Relaxed structures: amorphous Ca50La50

A learned potential made each cell by melting and quenching, and DFT then relaxed it at 0 K.

A cell of the glass, with its volume free (Ca50La50), relaxed in r2SCAN:
100
Lattice="15.8983 0 0 0 15.8983 0 0 0 15.8983" pbc="T T T"
La 15.586 1.576 0.011
Ca 11.767 2.237 0.073
Ca 13.172 14.745 0.91
La 8.368 2.926 1.045
Ca 5.297 5.349 1.171
La 8.32 15.17 1.242
Ca 4.89 1.393 1.285
La 2.65 7.875 1.399
Ca 6.651 8.748 1.437
Ca 1.22 14.5 1.591
La 12.033 5.026 2.23
Ca 14.299 8.084 2.221
La 2.746 11.027 2.153
Ca 10.308 12.116 2.183
La 10.545 8.274 2.416
Ca 6.483 11.944 2.553
Ca 14.51 11.709 2.833
La 14.273 2.73 2.983
Ca 1.081 5.27 3.111
La 10.827 0.334 3.45
Ca 1.873 1.546 3.558
Ca 7.801 6.064 3.772
Ca 4.63 14.71 3.967
La 10.4 3.517 4.144
Ca 7.142 1.488 4.336
La 4.396 8.477 4.298
Ca 14.549 15.242 4.388
Ca 4.482 4.262 4.567
Ca 0.776 9.097 4.766
La 1.887 12.766 5
La 8.341 13.939 5.137
Ca 13.917 5.984 5.307
Ca 8.581 10.049 5.442
La 11.473 13.278 5.386
Ca 12.468 9.517 5.547
La 5.111 11.498 5.833
La 0.635 3.431 6.432
Ca 12.903 2.209 6.473
Ca 10.385 6.498 6.578
La 2.132 6.149 6.676
La 4.02 1.226 6.842
Ca 14.959 12.027 6.772
Ca 7.663 3.756 7.028
Ca 6.066 7.347 7.246
La 9.669 0.429 7.26
Ca 0.602 15.656 7.356
La 2.81 9.77 7.906
La 6.32 14.866 7.89
La 3.163 13.307 8.062
Ca 13.036 14.72 8.415
La 15.403 8.669 8.487
La 9.53 12.805 8.453
La 4.515 4.062 8.749
Ca 14.418 5.056 8.801
La 6.036 11.371 8.814
La 12.237 10.886 9.092
Ca 10.599 3.642 9.347
Ca 8.81 8.956 9.323
La 1.475 2.548 9.367
La 1.72 6.068 9.693
Ca 12.074 7.269 9.932
Ca 13.766 1.918 10.082
Ca 0.205 12.196 10.114
La 3.942 0.212 10.371
La 6.987 1.715 10.381
Ca 7.693 5.405 10.685
Ca 4.815 7.633 10.71
La 10.531 0.068 10.869
La 0.374 15.586 11.211
Ca 7.382 13.864 11.337
Ca 1.885 9.492 11.777
La 13.017 13.387 11.925
La 3.601 3.923 11.992
La 13.566 9.882 11.981
La 10.182 11.395 12.039
Ca 3.747 12.819 12.032
Ca 15.228 6.73 12.268
Ca 6.721 10.21 12.367
La 9.861 7.628 12.587
La 0.288 3.2 12.826
Ca 12.358 4.39 12.841
La 13.576 0.356 13.307
La 9.117 2.622 13.257
Ca 6.567 0.054 13.937
Ca 2.769 0.547 13.945
La 6.184 3.558 13.869
Ca 6.37 7.087 14.033
La 2.747 6.479 14.119
Ca 0.3 13.121 14.139
La 10.308 14.767 14.2
La 12.467 7.653 14.859
La 4.066 10.025 14.987
La 9.352 9.412 15.211
Ca 0.149 9.506 15.184
Ca 12.517 11.402 15.23
La 7.812 12.286 15.155
La 9.446 5.782 15.646
La 2.396 3.679 15.826
Ca 15.01 5.224 15.792
Ca 4.414 13.635 15.856

A cell of the glass, with its volume free (Ca50La50), relaxed in r2SCAN:
100
Lattice="15.8654 0 0 0 15.8654 0 0 0 15.8654" pbc="T T T"
Ca 0.07 0.701 0.316
La 7.852 1.724 0.334
Ca 3.45 14.378 0.501
Ca 12.168 1.322 0.681
La 6.143 5.136 0.807
Ca 3.873 2.206 0.913
Ca 0.281 4.803 0.86
La 9.869 4.673 1.032
La 5.933 9.278 1.133
La 0.26 12.578 1.101
Ca 12.673 11.26 1.245
La 6.499 12.663 1.204
La 3.692 6.931 1.789
La 2.846 10.656 1.988
La 0.112 8.639 2.231
Ca 9.287 10.883 2.356
La 6.334 0.092 2.668
La 12.821 5.195 2.826
La 11.697 8.058 2.899
Ca 9.902 15.192 2.904
La 8.436 6.885 3.083
La 13.826 14.454 3.086
La 7.084 3.388 3.677
Ca 1.699 15.724 3.657
La 14.55 1.999 3.789
Ca 2.812 3.916 3.83
La 10.743 2.795 3.99
La 13.89 9.689 4.283
Ca 4.307 13.23 4.296
Ca 6.174 9.85 4.642
La 2.858 8.419 4.747
La 11.744 12.671 4.849
Ca 0.036 5.908 4.914
Ca 0.651 12.045 4.951
Ca 7.874 13.05 5.034
La 5.637 6.22 5.101
La 9.729 5.71 5.638
La 11.856 0.286 5.773
Ca 4.51 1.42 5.767
Ca 10.045 9.601 5.935
Ca 8.266 0.718 6.201
La 12.644 7.121 6.304
La 13.384 3.579 6.439
La 0.753 2.21 6.892
Ca 14.574 14.756 7.243
La 3.619 11.284 7.392
Ca 0.494 8.884 7.463
Ca 2.224 14.691 7.502
Ca 2.869 5.022 7.565
La 6.706 3.9 7.69
Ca 13.461 11.167 7.663
La 4.289 8.228 7.913
Ca 5.825 14.305 7.856
Ca 10.41 3.093 7.984
La 7.856 7.261 8.023
La 7.175 10.673 8.035
La 10.09 13.541 8.045
Ca 15.138 5.759 8.988
La 11.278 6.649 9.171
La 15.017 2.209 9.543
Ca 3.916 1.72 9.603
Ca 11.821 0.352 9.654
Ca 10.47 10.339 9.731
Ca 7.911 0.753 10.126
Ca 1.124 11.685 10.126
Ca 5.326 5.801 10.602
Ca 13.953 8.975 10.65
La 5.103 10.264 10.639
La 8.881 4.567 10.704
La 7.779 12.822 10.683
La 0.634 15.582 10.76
Ca 13.631 13.045 10.956
Ca 2.039 8.131 11.102
Ca 4.017 13.875 11.111
La 2.02 4.444 11.241
La 12.384 3.913 11.302
Ca 8.224 8.361 11.516
La 10.319 13.694 12.101
La 13.624 0.654 12.719
La 11.337 7.022 12.668
Ca 6.039 2.918 12.846
La 14.957 6.143 12.854
Ca 9.997 1.584 13.25
La 15.681 2.858 13.216
Ca 2.942 1.028 13.324
La 11.382 10.677 13.283
La 0.894 13.894 13.512
Ca 5.331 7.624 13.757
Ca 15.256 10.522 13.812
Ca 6.498 14.918 13.772
Ca 7.558 11.108 13.864
La 8.603 5.154 14.001
La 3.042 4.741 14.131
Ca 3.718 11.31 14.158
La 12.596 4.32 14.693
Ca 13.274 13.818 14.776
Ca 1.775 8.132 14.871
Ca 9.419 8.276 15.634
Ca 9.725 13.861 15.577
Ca 13.34 7.871 15.65

A cell of the glass, with its volume free (Ca50La50), relaxed in r2SCAN:
100
Lattice="15.8747 0 0 0 15.8747 0 0 0 15.8747" pbc="T T T"
Ca 4.919 4.243 0.235
Ca 15.308 14.279 0.37
La 14.738 4.059 0.565
Ca 13.278 10.426 0.85
Ca 2.041 11.203 0.926
Ca 11.607 13.836 1.358
Ca 9.166 10.905 1.608
Ca 2.049 1.85 1.833
La 1.623 5.628 1.915
Ca 10.463 7.413 1.869
La 13.602 1.157 2.049
Ca 7.253 14.34 2.043
Ca 8.084 3.899 2.224
La 6.706 7.695 2.343
La 5.567 10.708 2.326
Ca 3.386 14.194 2.479
Ca 14.157 7.063 2.56
Ca 11.751 4.171 3.181
La 15.428 12.145 3.225
La 10.028 0.758 3.279
La 2.792 8.522 3.308
Ca 5.481 1.501 3.504
La 15.368 3.304 4.134
Ca 4.595 5.166 4.084
Ca 12.134 10.039 4.427
La 15.71 9.421 4.65
Ca 9.509 13.216 4.61
La 0.316 15.582 4.732
La 13.089 13.731 4.88
Ca 8.435 9.629 5.117
La 2.403 11.775 5.223
La 5.851 12.393 5.183
La 12.663 1.339 5.368
La 8.347 5.969 5.552
La 9.526 3.054 5.819
La 4.728 9.112 5.831
Ca 1.234 6.068 5.857
Ca 12.938 6.284 6.009
La 3.479 14.879 6.113
Ca 7.3 15.72 6.132
Ca 2.756 2.575 6.585
La 15.256 12.381 6.843
La 6.546 3.366 6.872
Ca 10.823 11.642 7.51
La 5.124 6.383 7.638
Ca 10.637 15.45 7.74
Ca 15.151 3.285 7.863
Ca 1.61 8.911 7.93
La 14.264 15.768 7.861
La 13.802 9.537 8.093
La 11.368 3.654 8.397
Ca 10.489 7.923 8.519
Ca 4.064 12.107 8.531
La 7.278 9.779 8.647
La 1.298 15.17 8.66
La 7.656 13.188 8.887
La 4.959 0.063 9.05
Ca 8.26 1.598 9.544
La 4.707 3.187 9.75
Ca 8.041 5.324 9.681
Ca 1.919 5.445 9.81
Ca 13.881 6.254 9.766
La 13.202 13.113 9.899
Ca 0.709 11.478 10.327
Ca 4.252 8.803 10.404
La 13.358 1.181 10.554
La 1.324 1.892 10.807
La 9.881 11.303 10.938
La 13.042 9.601 11.461
La 3.266 14.272 11.496
La 7.955 8.429 11.59
Ca 10.28 15.168 11.571
La 10.872 3.295 11.762
La 6.324 11.822 11.753
La 15.571 14.636 12.017
La 10.841 6.635 12.061
Ca 0.563 7.992 12.05
Ca 5.002 6.027 12.412
Ca 6.641 15.401 12.411
Ca 14.338 4.216 12.595
La 3.898 2.109 12.763
Ca 7.417 3.184 13.017
Ca 3.127 10.64 13.258
Ca 12.432 12.859 13.63
Ca 15.527 11.252 13.928
Ca 1.775 4.999 13.996
La 10.478 9.402 14.22
Ca 12.759 0.824 14.283
Ca 0.588 1.484 14.432
La 13.318 7.295 14.536
Ca 8.826 13.006 14.454
La 6.769 9.667 14.585
La 2.762 14.431 14.551
Ca 8.121 6.346 14.85
Ca 11.148 4.234 15.344
La 5.29 12.656 15.311
Ca 9.073 0.884 15.405
La 5.005 0.512 15.531
La 4.114 7.956 15.73
La 0.612 8.008 15.871

A cell of the glass, with its volume free (Ca50La50), relaxed in r2SCAN:
100
Lattice="15.8797 0 0 0 15.8797 0 0 0 15.8797" pbc="T T T"
Ca 11 3.556 0.151
Ca 7.785 5.767 0.175
Ca 4.486 7.665 0.189
Ca 6.187 2.402 0.295
Ca 9.365 0.177 0.97
Ca 15.846 13.072 1.013
Ca 4.791 11.371 1.063
Ca 5.505 14.87 1.347
La 3.019 3.907 1.363
La 1.2 6.51 1.516
Ca 1.673 0.389 1.821
La 13.233 6.392 1.805
La 13.598 0.783 1.905
Ca 1.423 10.086 1.854
La 12.193 13.364 1.882
Ca 8.52 12.32 2.251
La 10.535 9.184 2.546
La 13.496 10.421 2.762
La 5.633 5.193 3.071
La 9.736 5.841 3.119
Ca 6.931 8.579 3.077
La 8.104 2.827 3.365
Ca 15.598 3.661 3.525
La 11.799 3.642 3.869
La 4.811 1.666 3.974
La 3.083 13.542 4.021
La 11.144 0.038 4.252
Ca 3.482 8.633 4.285
La 14.643 14.083 4.369
Ca 15.639 7.857 4.541
La 5.648 11.95 4.635
La 7.584 15.148 4.64
La 1.001 11.631 5.047
La 12.03 7.415 5.23
Ca 10.644 12.426 5.244
Ca 2.715 4.932 5.438
Ca 1.299 0.876 5.485
La 8.441 5.929 5.864
Ca 13.575 1.581 6.235
Ca 8.408 9.625 6.175
Ca 13.693 10.648 6.333
La 9.291 1.912 6.514
Ca 6.072 3.589 6.759
La 4.479 14.861 6.896
Ca 15.135 5.002 6.959
Ca 5.161 7.4 7.335
La 11.412 4.683 7.523
Ca 3.748 11.232 7.531
La 7.146 12.981 7.637
Ca 13.395 14.152 7.807
Ca 1.208 8.536 7.898
Ca 1.034 13.962 7.893
Ca 3.249 2.194 8.239
Ca 10.026 14.746 8.212
Ca 13.194 7.748 8.771
Ca 10.806 10.77 8.806
La 6.895 0.808 9.042
La 15.744 1.697 9.086
Ca 9.117 7.406 9.22
Ca 11.936 1.577 9.488
La 8.894 3.671 9.469
Ca 14.838 11.248 9.734
La 2.075 5.28 9.8
Ca 6.473 9.936 9.801
La 5.726 5.111 10.172
La 14.082 4.568 10.377
La 5.29 13.9 10.422
Ca 2.371 11.579 10.93
La 8.61 12.683 10.933
La 2.29 15.524 10.965
La 14.547 15.345 11.188
La 3.594 7.85 11.342
La 4.774 2.277 11.446
La 0.18 7.845 11.422
La 11.897 13.106 11.4
Ca 9.513 0.272 11.836
La 10.883 5.679 11.8
La 12.579 9.066 12.055
La 0.931 2.992 12.254
La 9.594 10.011 12.445
Ca 7.218 7.233 12.678
Ca 12.745 2.33 12.993
Ca 8.029 3.407 13.051
Ca 5.7 11.203 13.177
Ca 15.03 12.213 13.34
Ca 6.265 15.581 13.464
La 4.311 4.768 13.771
Ca 13.826 5.842 13.753
La 2.982 13.915 14.144
La 1.435 6.156 14.155
Ca 2.18 9.926 14.195
La 3.016 1.52 14.524
Ca 8.653 13.142 14.548
Ca 12.13 14.92 14.504
Ca 15.631 15.87 14.501
La 10.963 7.515 15.109
Ca 14.706 8.966 15.336
La 11.512 11.056 15.303
La 8.073 9.468 15.589
La 15.368 3.418 15.812

A cell of the glass, with its volume free (Ca50La50), relaxed in r2SCAN:
100
Lattice="15.8822 0 0 0 15.8822 0 0 0 15.8822" pbc="T T T"
La 5.321 13.858 0.306
Ca 1.126 4.863 0.361
Ca 1 9.922 0.541
La 15.665 1.206 0.666
Ca 9.8 12.289 0.69
La 2.994 0.732 1.103
La 6.694 9.93 1.08
La 9.573 8.499 1.202
La 13.514 13.934 1.261
Ca 6.632 1.421 1.392
Ca 13.024 10.201 1.551
Ca 7.039 5.825 1.784
La 0.939 13.576 1.818
La 13.509 3.608 2.045
La 3.005 7.579 2.389
La 9.633 15.666 2.454
La 9.831 3.526 2.585
La 12.151 6.745 2.703
Ca 3.836 11.286 2.726
Ca 3.932 3.697 2.894
La 7.24 13.466 3.144
La 12.827 0.738 3.35
La 15.48 7.35 3.291
La 11.481 12.996 3.9
La 4.616 15.242 3.901
La 0.785 0.34 4.006
La 0.402 3.75 4
Ca 8.967 10.466 4.109
La 15.829 10.769 4.065
Ca 6.023 8.211 4.351
Ca 7.567 0.968 5.226
Ca 9.526 6.8 5.198
Ca 12.428 9.474 5.169
La 14.588 13.708 5.159
Ca 6.455 4.534 5.426
La 2.528 5.854 5.532
La 2.294 13.298 5.537
La 10.652 3.059 5.747
Ca 13.304 5.445 5.704
La 5.804 11.748 5.994
La 11.255 15.525 6.028
Ca 2.75 9.392 6.068
Ca 14.202 1.868 6.394
La 3.001 2.21 6.356
La 8.549 13.571 6.952
Ca 15.28 8.06 7.193
La 9.239 9.79 7.604
La 4.626 14.992 7.608
Ca 12.238 12.111 7.691
La 0.523 15.415 7.786
La 0.382 4.431 7.942
Ca 5.883 8.23 8.13
Ca 0.075 11.637 8.177
La 6.08 2.288 8.301
La 9.563 1.333 8.509
La 11.642 7.681 8.503
Ca 4.047 5.117 8.582
Ca 8.648 5.156 8.578
La 12.382 3.778 8.932
Ca 3.638 11.803 9.078
La 13.063 15.577 9.174
Ca 2.063 7.968 9.687
Ca 7.167 11.722 9.877
La 6.839 15.316 10.166
La 3.789 1.716 10.304
La 9.998 14.316 10.292
Ca 15.435 1.967 10.595
Ca 8.587 8.138 10.842
Ca 10.954 10.958 10.754
La 1.848 14.889 10.949
Ca 14.538 6.02 10.973
Ca 14.323 9.537 10.956
La 14.309 13.499 11.006
Ca 7.888 2.612 11.45
Ca 5.687 5.449 11.696
Ca 4.987 9.164 11.928
Ca 11.401 1.454 11.958
Ca 1.994 4.524 11.953
Ca 1.61 11.212 11.972
Ca 10.849 5.383 12.091
La 4.76 13.809 12.423
La 4.852 0.986 13.44
Ca 7.85 11.257 13.543
La 14.519 15.5 13.47
Ca 1.696 7.789 13.55
Ca 11.533 13.405 13.577
La 1.795 1.336 13.774
Ca 14.168 3.576 13.826
Ca 11.335 9.063 13.865
Ca 8.28 15.28 14.084
Ca 7.886 7.131 14.235
Ca 14.54 11.489 14.243
La 1.674 13.796 14.602
Ca 8.384 3.371 14.834
La 3.991 11.293 14.771
Ca 4.531 4.27 15.039
Ca 14.267 7.23 15.24
Ca 11.592 1.291 15.662
La 4.696 8.01 15.691
La 11.116 5.486 15.848

A cell of the glass, with its volume free (Ca50La50), relaxed in r2SCAN:
100
Lattice="15.8911 0 0 0 15.8911 0 0 0 15.8911" pbc="T T T"
La 7.712 3.746 0.102
Ca 1.452 6.201 0.521
La 7.993 7.047 0.805
La 4.695 4.197 1.012
La 14.924 8.723 1.064
La 9.012 10.882 1.198
La 0.595 12.065 1.18
Ca 12.837 11.646 1.495
Ca 1.181 0.005 1.73
Ca 10.586 14.479 1.716
La 7.278 0.744 1.837
Ca 14.024 2.212 1.935
La 2.651 9.675 1.948
Ca 10.943 5.011 1.954
Ca 4.217 13.534 2.112
La 6.25 10.129 2.352
La 1.95 3.626 3.059
La 14.397 5.603 3.385
La 12.005 8.625 3.5
La 4.589 1.228 3.579
Ca 4.848 6.962 3.587
Ca 10.271 1.662 3.716
La 7.623 13.588 3.749
La 8.898 7.826 3.782
La 13.618 14.63 3.835
Ca 7.474 4.125 3.852
La 1.153 7.531 4.08
La 15.18 10.633 4.176
La 10.152 11.518 4.436
La 3.275 10.648 4.77
Ca 1.335 13.591 4.763
La 0.911 1.249 5.006
Ca 13.255 2.156 5.703
Ca 11.166 5.473 5.668
La 4.858 13.505 5.853
La 7.069 0.729 6.038
La 10.482 14.535 6.029
Ca 4.368 4.225 6.074
Ca 6.545 9.556 6.085
Ca 0.574 4.589 6.322
La 14.209 7.663 6.536
La 13.118 11.614 6.572
La 3.387 0.94 6.783
La 14.321 14.309 6.773
Ca 10.433 9.061 7.177
Ca 7.526 5.917 7.304
La 0.756 10.454 7.253
Ca 3.221 7.646 7.361
Ca 9.833 2.705 7.683
Ca 8.01 12.467 7.662
Ca 1.688 14.02 8.424
Ca 15.705 1.31 8.553
La 13.645 4.396 8.635
La 4.189 11.223 8.588
La 12.268 15.736 8.704
Ca 5.255 14.71 9.223
La 5.89 2.479 9.264
La 2.489 3.619 9.292
Ca 10.841 6.258 9.548
La 0.372 6.384 9.459
Ca 8.735 15.75 9.828
Ca 7.787 8.795 9.897
Ca 13.516 9.031 9.904
Ca 11.013 12.083 9.934
Ca 14.724 12.558 10.045
Ca 4.921 6.149 10.155
La 1.263 9.672 10.546
La 8.18 4.295 10.765
La 11.707 2.572 11.152
Ca 2.568 0.698 11.331
La 15.811 3.577 11.491
La 2.802 12.333 11.471
Ca 7.526 12.263 11.587
Ca 14.815 15.671 11.826
Ca 4.76 9.317 11.93
La 13.67 5.729 12.081
Ca 10.725 8.659 12.213
Ca 1.944 6.368 12.738
Ca 5.391 14.964 12.727
Ca 11.213 15.027 12.666
Ca 4.726 3.581 12.953
Ca 8.043 1.541 13.172
La 7.437 6.435 13.177
La 14.496 8.537 13.582
La 14.324 11.756 13.555
La 10.352 4.934 13.766
La 13.289 2.426 13.92
La 11.224 11.717 14.124
La 7.892 9.759 14.267
Ca 1.751 10.012 14.268
Ca 1.657 14.29 14.273
Ca 1.176 2.657 14.907
Ca 4.814 11.821 14.924
Ca 7.967 13.864 15.192
Ca 4.734 7.691 15.312
La 13.848 5.236 15.449
Ca 13.809 14.918 15.588
Ca 4.419 0.777 15.677
La 10.845 1.833 15.665
Ca 11.35 8.23 15.74
